Relaxed structures from a DFT study of one H2 molecule in amorphous Si3N4

They can include metastable forms, forms that only their symmetry keeps from distorting, and reference structures, such as a clean host or a free molecule. Many lattices were held, and may come from another functional. Learned potentials proposed many of the starting structures, and made any amorphous part.

A cell of the film with one added H2 (2 H, 64 N and 48 Si atoms), relaxed in r2SCAN+rVV10:
114
Lattice="10.8971 -0.1097 -0.2311 -0.1104 10.5934 0.0363 -0.2316 0.0362 10.5687" pbc="T T T"
N 1.313 4.801 0.207
Si 5.335 6.624 0.226
N 8.597 1.463 0.391
Si 9.538 2.904 0.497
N 3.164 2.53 0.582
N 7.106 6.582 0.586
N 4.644 8.155 0.623
H 5.186 0.045 0.811
N 8.188 4.235 0.928
H 4.516 0.311 1.01
Si 7.906 8.215 1.143
N 0.243 8.205 1.182
Si 6.646 3.07 1.336
Si 1.564 9.364 1.389
N -0.015 2.858 1.777
N 4.711 6.076 1.787
Si 8.111 0.591 1.909
Si 0.979 4.375 1.869
Si 8.03 5.713 1.964
N 7.268 9.546 2.015
Si 3.535 2.982 2.147
N 8.914 7.17 2.108
N 1.256 0.197 2.218
N 6.922 1.749 2.344
N 5.229 3.545 2.265
Si 4.189 7.733 2.259
Si 10.615 7.156 2.35
N 2.662 8.547 2.474
N 2.48 4.247 2.724
N 0.014 5.509 2.727
Si 0.108 1.432 2.811
Si 5.5 5.097 2.944
N 9.482 0.495 3.025
N 3.771 1.518 3.037
N 7.175 5.256 3.315
Si 5.483 1.651 3.371
Si 2.378 0.591 3.512
N 5.328 8.028 3.588
Si 6.505 9.305 3.618
N 9.58 3.274 3.993
N 5.901 0.14 4.051
N 1.212 1.803 4.063
Si 10.414 4.695 4.068
N 0.29 7.957 4.057
Si 2.019 8.287 4.081
Si 2.931 5.107 4.258
N 2.989 6.848 4.393
N 4.812 5.257 4.492
Si 9.014 10.508 4.71
N 9.49 5.956 4.8
N 7.824 9.198 4.784
N 2.182 9.92 4.809
N 5.721 2.469 4.887
Si 7.787 5.533 4.989
Si 4.94 7.011 5.022
N 3.22 3.653 5.175
Si 1.744 2.879 5.283
N 0.942 4.506 5.326
Si 8.903 2.901 5.434
Si 10.455 7.288 5.352
Si 6.286 0.957 5.508
N 8.129 1.232 5.525
Si 4.846 3.733 5.558
N 6.747 6.773 5.574
N 10.419 10.209 5.782
N 7.791 4.108 5.986
Si 1.348 0.097 6.059
Si 7.646 8.089 6.179
N 1.924 1.695 6.455
N 1.022 7.099 6.503
N 9.324 7.926 6.506
N 4.32 7.59 6.556
N 5.734 0.301 6.838
Si 1.177 5.39 6.839
N 9.862 2.348 6.866
N 5.287 4.148 7.154
Si 2.681 7.226 7.189
Si 8.534 1.321 7.267
N 2.819 5.516 7.279
Si 9.893 9.35 7.276
Si 6.998 3.966 7.542
N 6.906 8.383 7.758
N 1.581 10.328 7.781
Si 5.272 7.874 7.98
N 8.709 10.389 7.961
Si 2.274 1.353 8.099
N 0.155 4.863 8.082
N 7.471 2.339 8.153
Si 4.203 5.052 8.185
Si 5.133 0.163 8.326
Si -0.211 3.175 8.371
N 7.299 5.132 8.626
N 4.507 9.2 8.725
N 3.891 1.322 8.784
N 2.377 7.804 8.787
Si 7.528 9.543 8.909
N 1.271 2.489 8.968
N -0.284 8.827 8.97
Si 1.346 9.148 8.962
N 4.888 6.462 9.052
N 3.6 4.056 9.389
N 6.522 0.107 9.459
Si 10.624 5.057 9.49
N 9.765 3.53 9.558
Si 7.114 1.657 9.686
Si 4.223 2.552 9.935
Si 3.44 8.694 9.907
Si 7.929 5.567 9.994
N 9.536 6.27 9.985
Si 2.082 3.612 10.06
Si 9.899 7.981 10.1
N 8.366 8.787 10.254
N 5.866 2.636 10.373
N 2.087 9.648 10.443

A cell of the film with one added H2 (2 H, 64 N and 48 Si atoms), relaxed in r2SCAN+rVV10:
114
Lattice="10.8971 -0.1097 -0.2311 -0.1104 10.5934 0.0363 -0.2316 0.0362 10.5687" pbc="T T T"
N 1.311 4.808 0.206
Si 5.34 6.647 0.226
N 8.573 1.475 0.406
Si 9.532 2.904 0.5
N 3.15 2.529 0.571
N 7.108 6.588 0.587
N 4.663 8.194 0.627
N 8.184 4.234 0.929
Si 7.912 8.218 1.146
N 0.248 8.197 1.179
Si 6.641 3.064 1.34
Si 1.565 9.361 1.391
N -0.017 2.854 1.776
N 4.707 6.095 1.78
Si 8.101 0.59 1.916
Si 0.98 4.37 1.867
Si 8.031 5.714 1.964
N 7.269 9.543 2.021
Si 3.539 2.974 2.134
N 8.917 7.168 2.109
N 1.254 0.187 2.228
N 5.223 3.558 2.249
Si 10.618 7.15 2.35
Si 4.196 7.75 2.256
N 6.905 1.742 2.351
N 2.663 8.546 2.477
N 2.483 4.24 2.718
N 0.017 5.503 2.729
Si 0.108 1.428 2.813
Si 5.496 5.105 2.931
N 9.479 0.496 3.027
N 3.78 1.494 3.004
N 7.171 5.257 3.312
Si 5.476 1.63 3.377
Si 2.381 0.583 3.511
N 5.328 8.028 3.592
Si 6.509 9.299 3.623
N 9.575 3.269 3.992
N 5.9 0.129 4.064
N 1.221 1.804 4.057
Si 10.413 4.688 4.07
N 0.29 7.953 4.057
Si 2.019 8.281 4.083
Si 2.938 5.106 4.247
N 2.987 6.843 4.396
N 4.813 5.256 4.484
Si 9.015 10.504 4.712
N 9.488 5.95 4.798
N 7.827 9.195 4.787
N 2.185 9.914 4.813
N 5.711 2.462 4.885
Si 7.784 5.529 4.987
Si 4.938 7.007 5.021
N 3.218 3.655 5.171
Si 1.745 2.878 5.282
N 0.932 4.495 5.337
Si 8.903 2.897 5.435
Si 10.454 7.283 5.351
Si 6.29 0.957 5.512
N 8.13 1.229 5.529
Si 4.845 3.733 5.554
N 6.745 6.769 5.574
N 10.42 10.203 5.783
N 7.788 4.103 5.986
Si 1.349 0.091 6.063
Si 7.646 8.084 6.179
N 1.937 1.686 6.443
N 1.023 7.097 6.502
N 9.322 7.919 6.503
N 4.317 7.584 6.555
N 5.745 0.307 6.847
Si 1.174 5.388 6.842
N 9.863 2.345 6.868
N 5.285 4.15 7.151
Si 2.679 7.223 7.193
Si 8.534 1.318 7.272
N 2.815 5.512 7.291
Si 9.894 9.34 7.276
Si 6.996 3.961 7.543
N 6.906 8.381 7.758
N 1.568 10.338 7.793
Si 5.269 7.879 7.976
N 8.713 10.384 7.965
Si 2.28 1.362 8.09
N 0.137 4.877 8.08
N 7.471 2.335 8.161
Si 4.209 5.059 8.188
Si 5.136 0.166 8.33
Si -0.209 3.185 8.364
N 7.291 5.124 8.633
N 4.5 9.206 8.712
N 3.893 1.325 8.785
N 2.381 7.808 8.79
N 1.299 2.533 8.932
Si 7.527 9.539 8.911
N -0.281 8.793 8.958
Si 1.345 9.146 8.967
N 4.89 6.476 9.054
N 3.621 4.073 9.407
N 6.519 0.099 9.468
Si 10.618 5.056 9.493
N 9.77 3.521 9.56
Si 7.105 1.651 9.693
Si 4.218 2.555 9.936
Si 3.445 8.705 9.908
H 10.41 0.383 10.022
Si 7.921 5.564 9.998
N 9.527 6.264 9.992
Si 2.092 3.634 10.052
Si 9.901 7.97 10.098
N 8.374 8.789 10.256
H 0.168 0.83 10.374
N 5.856 2.619 10.381
N 2.091 9.65 10.448

A cell of the film with one added H2 (2 H, 64 N and 48 Si atoms), relaxed in r2SCAN+rVV10:
114
Lattice="10.5257 -0.2302 0.1105 -0.2302 10.8892 -0.1151 0.1105 -0.1151 10.6351" pbc="T T T"
Si 10.045 1.051 0.236
N 3.934 6.184 0.248
Si 3.109 4.674 0.419
N 1.985 7.752 0.434
N 8.141 8.813 0.471
Si 2.755 0.751 0.568
Si 0.917 6.393 0.555
Si 5.401 6.748 0.807
N 1.104 1.262 0.981
N 6.419 5.397 0.996
Si 9.405 7.801 1.014
N 4.039 1.652 1.351
N 3.013 10.211 1.381
N 6.126 10.617 1.546
N 8.559 3.984 1.614
N 0.15 9.07 1.608
Si 6.922 9.075 1.645
N 9.11 1.108 1.697
Si 2.071 8.791 1.758
N 2.662 4.139 2.033
N 5.695 7.95 1.973
Si 4.689 0.223 2.08
Si 7.622 5.35 2.21
N 0.6 5.978 2.213
N 8.662 6.77 2.275
Si 7.734 0.428 2.455
Si 8.872 2.622 2.54
Si 3.591 2.798 2.569
Si 0.908 1.517 2.775
Si 1.394 4.729 3.056
N 2.952 8.1 3.128
N 7.977 9.687 3.124
Si 9.957 9.416 3.151
N 7.439 1.884 3.261
Si 4.72 7.882 3.342
N 10.485 2.844 3.375
Si 9.962 6.508 3.401
N 2.415 1.854 3.482
N 4.933 3.421 3.462
N 0.352 0.188 3.728
N 4.853 0.731 3.727
N 7.029 5.158 3.856
N 4.44 6.266 3.852
Si 5.907 2.084 3.987
N 10.307 8.038 4.071
Si 5.339 4.903 4.294
Si 2.893 6.854 4.431
N 1.787 5.562 4.567
N 5.442 8.873 4.567
Si 3.391 1.036 4.679
N 9.673 5.493 4.783
Si 7.148 9.316 4.809
Si 9.915 2.845 5.181
Si 8.097 4.957 5.24
N 2.86 10.391 5.261
N 9.335 1.273 5.499
Si 10.554 0.222 5.573
N 6.142 2.126 5.631
N 8.378 3.357 5.619
Si 10.016 8.126 5.734
N 8.215 8.202 5.678
Si 4.159 9.297 5.731
N 3.442 2.347 5.837
N 7.281 -0.221 5.868
N 0.702 3.724 5.888
Si 0.469 5.532 5.921
N 3.251 7.767 5.883
Si 7.753 1.64 6.087
N 5.146 4.622 6.053
N -0.008 9.866 6.12
N 0.614 7.282 6.354
N 1.263 1.117 6.491
Si 4.92 2.907 6.466
Si 1.608 10.38 6.472
Si 1.897 2.707 6.551
N 7.641 5.708 6.68
Si 7.668 7.372 7.052
Si 5.995 5.547 7.22
Si 2.1 7.691 7.164
N 4.729 10.148 7.218
Si 6.441 10.627 7.344
N 5.942 7.301 7.394
N 2.134 9.366 7.742
N 7.545 1.224 7.782
N 0.121 5.365 7.872
N 4.925 2.403 8.091
N 2.231 3.361 8.127
N 2.526 6.539 8.419
N 8.755 7.659 8.434
Si 3.529 10.025 8.519
Si 1.608 4.963 8.632
N 6.828 9.54 8.657
N 5.959 4.819 8.768
Si 5.717 8.211 8.825
Si 3.435 2.38 8.949
Si 9.607 6.154 8.973
Si 8.297 1.446 9.256
Si 5.677 3.251 9.381
N 4.153 8.649 9.413
Si 8.34 9.201 9.416
H 0.703 9.693 9.389
N 3.212 0.644 9.466
N 9.219 -0.054 9.723
N 8.489 5.032 9.675
Si 6.938 5.612 9.916
Si 3.214 7.25 9.869
N 9.664 2.355 9.966
N 6.327 7.195 10.041
N 7.147 2.593 10.069
H 0.59 9.572 10.119
N 4.085 3.38 10.2
N 1.66 4.908 10.364
Si 8.564 3.554 10.533
N 10.252 6.737 10.464

A cell of the film with one added H2 (2 H, 64 N and 48 Si atoms), relaxed in r2SCAN+rVV10:
114
Lattice="10.5257 -0.2302 0.1105 -0.2302 10.8892 -0.1151 0.1105 -0.1151 10.6351" pbc="T T T"
Si 10.049 1.038 0.242
N 3.934 6.186 0.248
Si 3.111 4.677 0.419
N 1.988 7.762 0.425
Si 0.922 6.402 0.548
N 8.134 8.809 0.463
Si 2.745 0.76 0.572
Si 5.407 6.744 0.8
N 1.1 1.264 0.993
N 6.424 5.393 0.988
Si 9.412 7.813 1.002
N 4.035 1.653 1.358
N 3.013 10.217 1.377
N 8.562 3.981 1.612
N 0.149 9.093 1.586
N 6.12 10.602 1.586
N 9.097 1.101 1.692
Si 2.068 8.8 1.75
Si 6.927 9.064 1.653
N 2.664 4.142 2.034
N 5.7 7.937 1.974
Si 4.679 0.222 2.094
Si 7.625 5.351 2.204
N 0.606 5.986 2.207
N 8.667 6.772 2.263
Si 7.733 0.42 2.47
Si 8.865 2.617 2.537
Si 3.589 2.8 2.576
Si 0.906 1.521 2.783
Si 1.4 4.741 3.054
N 2.949 8.106 3.125
Si 9.961 9.419 3.143
N 7.986 9.68 3.125
N 7.434 1.881 3.265
Si 4.717 7.882 3.34
N 10.476 2.839 3.373
Si 9.962 6.51 3.394
N 2.411 1.859 3.49
N 4.932 3.422 3.466
N 0.353 0.188 3.73
N 4.841 0.732 3.74
N 7.028 5.162 3.85
N 4.435 6.271 3.862
Si 5.902 2.083 3.994
N 10.313 8.041 4.061
Si 5.337 4.906 4.295
Si 2.888 6.866 4.437
N 1.785 5.569 4.567
N 5.437 8.876 4.566
Si 3.381 1.037 4.692
N 9.672 5.495 4.776
Si 7.146 9.312 4.807
Si 9.911 2.844 5.175
Si 8.097 4.957 5.233
N 2.849 10.398 5.288
N 9.332 1.271 5.496
Si 10.552 0.222 5.574
N 6.138 2.123 5.639
N 8.374 3.356 5.612
Si 10.016 8.127 5.726
N 8.214 8.198 5.672
Si 4.155 9.303 5.736
N 3.435 2.351 5.845
N 7.274 -0.221 5.858
N 0.698 3.725 5.883
Si 0.468 5.533 5.917
N 3.24 7.78 5.892
Si 7.751 1.638 6.086
N 5.145 4.618 6.052
N -0.015 9.867 6.12
N 0.609 7.283 6.351
N 1.252 1.122 6.503
Si 4.915 2.905 6.471
Si 1.592 10.384 6.503
Si 1.888 2.71 6.554
N 7.645 5.705 6.675
Si 7.668 7.37 7.048
Si 6 5.54 7.214
Si 2.087 7.699 7.174
N 4.724 10.146 7.23
Si 6.444 10.617 7.336
N 5.938 7.29 7.381
N 7.552 1.211 7.782
N 2.1 9.367 7.785
N 0.129 5.364 7.867
N 4.918 2.4 8.097
N 2.23 3.371 8.126
N 2.529 6.543 8.419
N 8.765 7.644 8.427
Si 3.513 10.027 8.531
Si 1.614 4.97 8.631
N 6.863 9.5 8.61
N 5.968 4.815 8.764
Si 5.722 8.202 8.809
Si 3.422 2.387 8.951
Si 9.617 6.151 8.967
Si 8.317 1.442 9.249
Si 5.682 3.252 9.38
N 4.164 8.652 9.413
Si 8.357 9.181 9.401
N 3.154 0.657 9.462
N 9.255 -0.079 9.714
N 8.503 5.032 9.675
H 5.479 0.626 9.894
Si 6.948 5.608 9.911
Si 3.221 7.254 9.868
N 9.675 2.344 9.968
N 6.329 7.19 10.031
H 5.933 0.074 10.094
N 7.165 2.601 10.057
N 4.088 3.38 10.202
N 1.662 4.912 10.364
Si 8.576 3.552 10.529
N 10.262 6.751 10.452

A cell of the film with one added H2 (2 H, 64 N and 48 Si atoms), relaxed in r2SCAN+rVV10:
114
Lattice="10.5257 -0.2302 0.1105 -0.2302 10.8892 -0.1151 0.1105 -0.1151 10.6351" pbc="T T T"
Si 10.053 1.038 0.23
N 3.927 6.181 0.25
Si 3.104 4.672 0.419
N 1.981 7.758 0.425
Si 0.915 6.396 0.549
N 8.121 8.788 0.474
Si 2.777 0.755 0.576
Si 5.396 6.747 0.805
N 1.116 1.259 0.976
N 6.418 5.4 0.997
Si 9.406 7.804 1.004
N 4.051 1.659 1.361
N 3.025 10.214 1.385
N 6.131 10.618 1.549
N 8.556 3.983 1.617
N 0.144 9.089 1.579
N 9.124 1.106 1.703
Si 2.071 8.799 1.749
Si 6.917 9.072 1.652
N 2.661 4.139 2.035
N 5.687 7.949 1.972
Si 4.699 0.226 2.088
Si 7.622 5.352 2.211
N 0.603 5.981 2.208
N 8.666 6.769 2.271
Si 7.742 0.428 2.453
Si 8.878 2.621 2.54
Si 3.595 2.802 2.576
Si 0.913 1.518 2.767
Si 1.393 4.732 3.055
N 2.946 8.101 3.126
Si 9.956 9.417 3.133
N 7.978 9.686 3.123
N 7.443 1.884 3.259
Si 4.714 7.882 3.341
N 10.491 2.847 3.373
Si 9.963 6.509 3.396
N 2.417 1.854 3.483
N 4.937 3.424 3.466
N 0.353 0.187 3.712
N 4.858 0.732 3.735
N 7.029 5.162 3.857
N 4.435 6.271 3.861
Si 5.913 2.086 3.989
N 10.312 8.043 4.059
Si 5.339 4.909 4.296
Si 2.886 6.862 4.436
N 1.782 5.569 4.566
N 5.442 8.871 4.566
Si 3.391 1.034 4.682
N 9.672 5.497 4.78
Si 7.148 9.316 4.809
Si 9.919 2.845 5.18
Si 8.1 4.957 5.24
N 2.866 10.386 5.261
Si 10.56 0.221 5.548
N 9.338 1.271 5.499
N 6.153 2.129 5.633
N 8.385 3.358 5.623
Si 10.014 8.132 5.723
N 8.216 8.2 5.674
Si 4.163 9.294 5.731
N 3.457 2.354 5.831
N 7.049 10.666 5.756
N 0.708 3.728 5.884
Si 0.466 5.536 5.919
N 3.237 7.777 5.892
Si 7.759 1.636 6.095
N 5.15 4.624 6.052
N -0.009 9.873 6.109
N 1.286 1.122 6.428
N 0.604 7.287 6.356
Si 1.91 2.712 6.529
Si 4.932 2.911 6.463
Si 1.608 10.378 6.464
N 7.646 5.707 6.681
Si 7.667 7.371 7.049
Si 5.999 5.545 7.218
Si 2.083 7.702 7.175
N 4.722 10.142 7.217
Si 6.434 10.622 7.344
N 5.938 7.297 7.383
N 7.544 1.214 7.792
N 2.1 9.383 7.774
N 0.117 5.36 7.867
N 4.932 2.41 8.087
N 2.227 3.345 8.123
N 2.518 6.536 8.417
N 8.743 7.653 8.438
Si 3.528 10.02 8.524
Si 1.604 4.958 8.629
N 6.813 9.529 8.652
N 5.96 4.82 8.768
Si 5.707 8.201 8.815
H 0.792 1.397 8.865
Si 3.448 2.375 8.946
H 0.947 0.677 8.998
Si 9.601 6.149 8.97
Si 8.27 1.429 9.282
Si 5.673 3.256 9.383
N 4.147 8.639 9.405
Si 8.312 9.187 9.427
N 3.279 0.638 9.485
N 8.487 5.027 9.679
N 9.172 -0.079 9.767
Si 6.937 5.613 9.917
Si 3.21 7.245 9.866
N 9.636 2.343 9.977
N 6.316 7.191 10.035
N 7.128 2.59 10.081
N 4.081 3.38 10.198
N 1.655 4.905 10.362
Si 8.549 3.549 10.539
N 10.253 6.743 10.453

A cell of the film with one added H2 (2 H, 64 N and 48 Si atoms), relaxed in r2SCAN+rVV10:
114
Lattice="10.5257 -0.2302 0.1105 -0.2302 10.8892 -0.1151 0.1105 -0.1151 10.6351" pbc="T T T"
N 3.932 6.183 0.244
Si 10.05 1.033 0.259
Si 3.112 4.675 0.419
N 1.997 7.766 0.431
Si 0.928 6.409 0.55
N 8.136 8.817 0.462
Si 2.76 0.757 0.573
Si 5.4 6.741 0.803
N 1.111 1.254 0.99
N 6.41 5.387 0.995
Si 9.416 7.825 0.999
N 4.043 1.657 1.356
N 3.018 10.216 1.379
N 6.115 10.601 1.542
N 8.542 3.975 1.646
N 0.151 9.105 1.586
Si 6.914 9.061 1.637
N 9.107 1.09 1.714
Si 2.068 8.807 1.752
N 2.665 4.14 2.033
N 5.69 7.937 1.974
Si 4.687 0.222 2.084
Si 7.616 5.364 2.205
N 0.608 5.987 2.205
N 8.67 6.777 2.251
Si 7.723 0.409 2.45
Si 8.855 2.608 2.565
Si 3.592 2.799 2.575
Si 0.912 1.516 2.778
Si 1.397 4.736 3.049
N 2.941 8.112 3.131
Si 9.956 9.427 3.141
N 7.971 9.675 3.119
N 7.415 1.855 3.255
Si 4.708 7.88 3.341
N 10.492 2.833 3.365
Si 9.963 6.519 3.384
N 2.415 1.856 3.487
N 4.934 3.422 3.469
N 0.347 0.194 3.736
N 4.839 0.723 3.734
N 7.004 5.221 3.842
N 4.416 6.269 3.857
Si 5.895 2.075 3.992
N 10.312 8.049 4.056
Si 5.329 4.914 4.293
Si 2.876 6.867 4.436
N 1.781 5.561 4.567
N 5.434 8.869 4.567
Si 3.381 1.036 4.691
N 9.671 5.513 4.767
Si 7.144 9.301 4.802
Si 9.908 2.845 5.148
Si 8.09 4.97 5.195
N 2.848 10.398 5.289
N 8.339 3.343 5.444
N 9.343 1.282 5.527
Si 10.556 0.223 5.581
N 6.123 2.104 5.64
Si 10.017 8.128 5.72
N 8.216 8.189 5.67
Si 4.152 9.299 5.733
N 7.05 10.655 5.746
N 3.428 2.358 5.84
N 0.67 3.729 5.899
Si 0.464 5.54 5.906
N 3.237 7.778 5.892
Si 7.739 1.607 6.061
N 5.152 4.618 6.051
N -0.013 9.865 6.122
N 0.612 7.284 6.347
N 1.255 1.121 6.509
Si 4.912 2.905 6.467
Si 1.594 10.384 6.506
Si 1.881 2.714 6.556
N 7.662 5.678 6.672
Si 7.682 7.35 7.045
Si 6.012 5.531 7.218
Si 2.088 7.699 7.176
N 4.724 10.137 7.223
Si 6.439 10.614 7.343
N 5.959 7.284 7.389
N 7.545 1.203 7.776
H 8.559 3.413 7.779
N 2.102 9.368 7.788
H 9.292 3.392 7.908
N 0.134 5.385 7.884
N 4.924 2.404 8.093
N 2.228 3.368 8.13
N 2.534 6.543 8.42
N 8.758 7.648 8.431
Si 3.523 10.021 8.529
Si 1.619 4.975 8.637
N 6.836 9.531 8.651
N 5.991 4.806 8.766
Si 5.728 8.201 8.818
Si 3.435 2.384 8.95
Si 9.616 6.161 8.987
Si 8.328 1.451 9.24
Si 5.687 3.242 9.383
N 4.166 8.647 9.41
Si 8.349 9.197 9.405
N 3.212 0.647 9.471
N 9.266 -0.072 9.71
N 8.515 5.048 9.736
Si 6.951 5.607 9.925
Si 3.223 7.255 9.869
N 9.677 2.342 10.016
N 6.33 7.188 10.04
N 7.164 2.585 10.062
N 4.091 3.382 10.2
N 1.663 4.916 10.367
N 10.279 6.776 10.45
Si 8.57 3.544 10.565

A cell of the film with one added H2 (2 H, 64 N and 48 Si atoms), relaxed in r2SCAN+rVV10:
114
Lattice="10.5257 -0.2302 0.1105 -0.2302 10.8892 -0.1151 0.1105 -0.1151 10.6351" pbc="T T T"
Si 10.009 1.117 0.245
N 3.898 6.262 0.252
Si 3.08 4.749 0.424
N 1.947 7.834 0.432
N 8.094 8.897 0.466
Si 2.698 0.822 0.583
Si 0.881 6.476 0.551
Si 5.366 6.836 0.8
N 1.054 1.33 0.998
N 6.394 5.497 0.99
Si 9.369 7.895 1.004
H 6.108 2.683 1.221
N 3.951 1.724 1.38
N 2.971 10.28 1.384
H 6.004 3.279 1.639
N 8.516 4.052 1.603
N 0.107 9.171 1.589
Si 6.872 9.162 1.638
N 6.075 10.709 1.56
N 9.044 1.187 1.687
Si 2.025 8.87 1.756
N 2.62 4.218 2.04
N 5.647 8.036 1.969
Si 4.63 0.301 2.096
Si 7.593 5.433 2.203
N 0.562 6.062 2.21
N 8.629 6.851 2.267
Si 7.689 0.503 2.477
Si 8.823 2.696 2.545
Si 3.526 2.873 2.601
Si 0.858 1.595 2.79
Si 1.355 4.817 3.057
N 2.902 8.179 3.132
Si 9.914 9.495 3.143
N 7.932 9.759 3.119
N 7.419 1.942 3.321
Si 4.671 7.962 3.34
N 10.434 2.918 3.378
Si 9.923 6.588 3.397
N 2.355 1.935 3.514
N 4.856 3.491 3.519
N 0.3 0.264 3.734
N 4.799 0.807 3.744
N 6.984 5.227 3.846
N 4.396 6.349 3.861
Si 5.861 2.155 4.011
N 10.273 8.119 4.063
Si 5.29 4.984 4.306
Si 2.847 6.94 4.441
N 1.743 5.645 4.57
N 5.392 8.95 4.567
Si 3.339 1.112 4.704
N 9.632 5.572 4.779
Si 7.1 9.389 4.802
Si 9.874 2.921 5.187
Si 8.056 5.032 5.233
N 2.807 10.469 5.291
N 9.301 1.351 5.514
Si 10.514 0.296 5.582
N 8.337 3.435 5.62
N 6.097 2.206 5.652
Si 9.976 8.205 5.727
N 8.175 8.282 5.669
Si 4.114 9.375 5.739
N 7.225 -0.144 5.852
N 3.394 2.422 5.859
N 0.662 3.801 5.894
Si 0.428 5.609 5.922
N 3.2 7.852 5.897
Si 7.713 1.713 6.077
N 5.101 4.707 6.062
N -0.053 9.941 6.125
N 0.568 7.359 6.355
N 1.214 1.193 6.512
Si 4.872 2.99 6.472
Si 1.553 10.457 6.508
Si 1.85 2.782 6.569
N 7.599 5.79 6.669
Si 7.63 7.453 7.044
Si 5.957 5.635 7.218
Si 2.047 7.773 7.18
N 4.683 10.219 7.23
N 5.905 7.388 7.387
Si 6.631 -0.189 7.452
N 7.531 1.276 7.766
N 2.06 9.443 7.791
N 0.089 5.444 7.873
N 4.886 2.478 8.094
N 2.196 3.438 8.142
N 2.488 6.616 8.424
N 8.717 7.738 8.427
Si 3.478 10.099 8.535
Si 1.575 5.041 8.638
N 6.795 9.622 8.654
N 5.927 4.911 8.766
Si 5.679 8.297 8.819
Si 3.403 2.457 8.964
Si 9.577 6.242 8.967
Si 8.307 1.521 9.22
Si 5.657 3.337 9.355
N 4.118 8.727 9.42
Si 8.308 9.276 9.408
N 3.17 0.723 9.483
N 9.231 0.002 9.707
N 8.465 5.122 9.674
Si 6.912 5.7 9.913
Si 3.179 7.328 9.873
N 9.659 2.423 9.961
N 7.16 2.686 9.974
N 6.289 7.28 10.033
N 4.071 3.456 10.21
N 1.627 4.986 10.37
Si 8.554 3.632 10.51
N 10.222 6.834 10.454

A cell of the film with one added H2 (2 H, 64 N and 48 Si atoms), relaxed in r2SCAN+rVV10:
114
Lattice="10.5257 -0.2302 0.1105 -0.2302 10.8892 -0.1151 0.1105 -0.1151 10.6351" pbc="T T T"
Si 10.029 1.029 0.249
N 3.931 6.171 0.276
Si 3.107 4.66 0.432
N 1.987 7.758 0.421
H 4.405 8.833 0.42
N 8.135 8.788 0.492
Si 2.727 0.767 0.591
Si 0.923 6.39 0.553
Si 5.406 6.716 0.869
N 1.08 1.281 0.993
N 6.407 5.341 0.996
Si 9.413 7.783 1.011
H 4.383 8.579 1.114
N 4.041 1.643 1.37
N 2.918 10.261 1.449
N 8.545 3.952 1.631
N 0.146 9.063 1.599
N 6.08 10.511 1.609
N 9.068 1.068 1.692
Si 6.957 8.992 1.721
Si 2.05 8.783 1.765
N 2.67 4.132 2.049
Si 4.649 0.2 2.119
Si 7.612 5.328 2.218
N 0.618 5.975 2.214
N 5.912 7.736 2.168
N 8.679 6.734 2.265
Si 7.701 0.38 2.462
Si 8.841 2.58 2.547
Si 3.587 2.785 2.59
Si 0.895 1.511 2.789
Si 1.413 4.738 3.064
N 2.998 8.071 3.111
Si 9.957 9.399 3.153
N 7.989 9.661 3.153
N 7.404 1.839 3.262
N 10.451 2.806 3.381
Si 9.964 6.484 3.4
Si 4.778 7.816 3.409
N 2.399 1.858 3.5
N 4.925 3.393 3.491
N 0.348 0.171 3.728
N 4.821 0.705 3.76
N 7.02 5.137 3.866
N 4.427 6.227 3.925
Si 5.888 2.048 4.01
N 10.314 8.017 4.068
Si 5.338 4.867 4.327
Si 2.885 6.852 4.449
N 1.773 5.562 4.581
N 5.438 8.858 4.614
Si 3.358 1.022 4.702
N 9.665 5.473 4.783
Si 7.147 9.291 4.84
Si 9.901 2.824 5.175
Si 8.092 4.934 5.244
N 2.819 10.376 5.278
N 9.316 1.252 5.494
Si 10.534 0.204 5.567
N 8.364 3.333 5.618
N 6.13 2.088 5.653
Si 10.004 8.103 5.729
N 8.208 8.162 5.681
Si 4.135 9.302 5.741
N 7.052 10.642 5.78
N 3.426 2.325 5.863
N 0.69 3.706 5.887
Si 0.452 5.512 5.929
N 3.22 7.777 5.902
Si 7.745 1.616 6.101
N 5.154 4.581 6.08
N -0.042 9.849 6.112
N 0.587 7.261 6.371
N 1.233 1.102 6.497
Si 4.911 2.873 6.489
Si 1.563 10.363 6.492
Si 1.875 2.687 6.564
N 7.649 5.673 6.696
Si 7.67 7.337 7.061
Si 6.004 5.509 7.237
Si 2.067 7.684 7.182
N 4.697 10.166 7.216
N 5.949 7.264 7.404
Si 6.418 10.614 7.361
N 7.536 1.205 7.798
N 2.06 9.361 7.781
N 0.099 5.335 7.88
N 4.915 2.379 8.114
N 2.211 3.336 8.141
N 2.501 6.503 8.414
N 8.734 7.635 8.453
Si 3.484 10.018 8.504
Si 1.587 4.935 8.64
N 6.803 9.523 8.676
N 5.949 4.801 8.79
Si 5.711 8.178 8.82
Si 3.42 2.363 8.963
Si 9.592 6.129 8.982
Si 8.296 1.421 9.266
N 4.11 8.597 9.294
Si 5.668 3.229 9.403
Si 8.321 9.176 9.434
N 3.189 0.63 9.488
N 9.238 -0.094 9.724
N 8.475 5.02 9.702
Si 6.919 5.599 9.94
Si 3.199 7.206 9.853
N 9.65 2.332 9.976
N 7.138 2.562 10.082
N 6.293 7.19 10.083
N 4.073 3.362 10.213
N 1.66 4.897 10.373
Si 8.547 3.531 10.549
N 10.26 6.73 10.455
